Relaxed surfaces of IrCuTe2 (P-3m1)

Miller indices refer to the conventional cell with roughly a = 4.0 Å, c = 5.4 Å. A slab's termination, or an adsorbate's site, needn't be the most stable one. Unless it was free, the lattice is the bulk crystal's, which may come from another functional.

A (10-12) slab (7 Cu, 7 Ir and 14 Te atoms), relaxed in PBEsol:
28
Lattice="4.1912 0 0 0 8.9654 0 0 0 27.9525" pbc="T T F"
Te 2.096 8.194 6.419
Cu 0 7.835 7.747
Ir 2.096 6.034 7.968
Te 2.096 3.434 8.101
Cu 2.096 8.309 9.125
Te 0 5.702 9.428
Ir 0 3.111 9.805
Te 0 0.489 10.083
Te 2.096 2.819 11.487
Ir 2.096 0.13 11.793
Cu 0 4.552 11.958
Te 2.096 6.435 12.257
Te 0 8.841 13.48
Cu 2.096 1.692 13.976
Ir 0 6.175 13.976
Te 0 3.509 14.472
Te 2.096 5.914 15.695
Cu 0 7.798 15.995
Ir 2.096 3.253 16.159
Te 2.096 0.565 16.466
Te 0 2.895 17.869
Ir 0 0.273 18.148
Te 0 6.648 18.524
Cu 2.096 4.04 18.827
Te 2.096 8.916 19.852
Ir 2.096 6.315 19.985
Cu 0 4.515 20.205
Te 2.096 4.155 21.533

A (01-12) slab (7 Cu, 7 Ir and 14 Te atoms), relaxed in PBEsol:
28
Lattice="4.1912 0 0 0 8.9654 0 0 0 27.6674" pbc="T T F"
Te 2.096 1.808 7.201
Te 2.096 7.516 7.19
Ir 0 0.131 7.567
Cu 2.096 5.246 8.16
Cu 0 7.205 9.294
Te 0 4.597 9.377
Ir 2.096 2.916 9.646
Te 0 1.223 9.901
Te 2.096 7.597 11.372
Cu 2.096 1.361 11.714
Ir 0 5.924 11.702
Te 2.096 4.216 12.046
Te 0 1.536 13.561
Cu 0 4.334 13.834
Ir 2.096 8.817 13.834
Te 0 7.133 14.107
Te 2.096 4.452 15.621
Ir 0 2.745 15.965
Cu 2.096 7.308 15.954
Te 2.096 1.071 16.295
Te 0 7.446 17.767
Ir 2.096 5.753 18.021
Te 0 4.072 18.29
Cu 0 1.464 18.373
Cu 2.096 3.423 19.507
Ir 0 8.537 20.1
Te 2.096 1.153 20.478
Te 2.096 6.86 20.466

A (0001) slab (12 Cu, 12 Ir and 24 Te atoms), relaxed in PBEsol with the first 20 atoms held:
48
Lattice="8.3824 0 0 -4.1912 7.2594 0 0 0 30.1033" pbc="T T F"
Cu 0 0 12.421
Cu 4.191 0 12.421
Cu -2.096 3.63 12.421
Cu 2.096 3.63 12.421
Te 2.096 1.21 13.824
Te 6.287 1.21 13.824
Te 0 4.84 13.824
Te 4.191 4.84 13.824
Ir 0 0 15.052
Ir 4.191 0 15.052
Ir -2.096 3.63 15.052
Ir 2.096 3.63 15.052
Te 0 2.42 16.279
Te 4.191 2.42 16.279
Te -2.096 6.05 16.279
Te 2.096 6.05 16.279
Cu 0 0 17.682
Cu 4.191 0 17.682
Cu -2.096 3.63 17.682
Cu 2.096 3.63 17.682
Te 2.096 1.21 5.697
Cu 0.83 0.479 7.683
Cu 3.361 0.479 7.683
Cu 2.096 2.671 7.683
Te 6.287 1.201 8.494
Te 0.008 4.844 8.494
Te 4.183 4.844 8.494
Ir -2.096 3.63 9.781
Ir 2.096 3.785 9.866
Ir 0.135 7.182 9.866
Ir 4.057 7.182 9.866
Te 0.041 2.396 10.861
Te 4.151 2.396 10.861
Te -2.096 6.096 10.861
Te 2.096 6.05 11.135
Te 2.096 1.21 19.134
Te 6.287 1.176 19.097
Te 0.029 4.857 19.097
Te 4.162 4.857 19.097
Ir -2.096 3.63 20.168
Ir 2.096 3.662 20.316
Ir 0.028 7.243 20.316
Ir 4.163 7.243 20.316
Te -0.027 2.436 21.575
Te 4.218 2.436 21.575
Te -2.096 6.018 21.575
Te 2.096 6.05 21.572
Cu -2.096 3.63 22.681
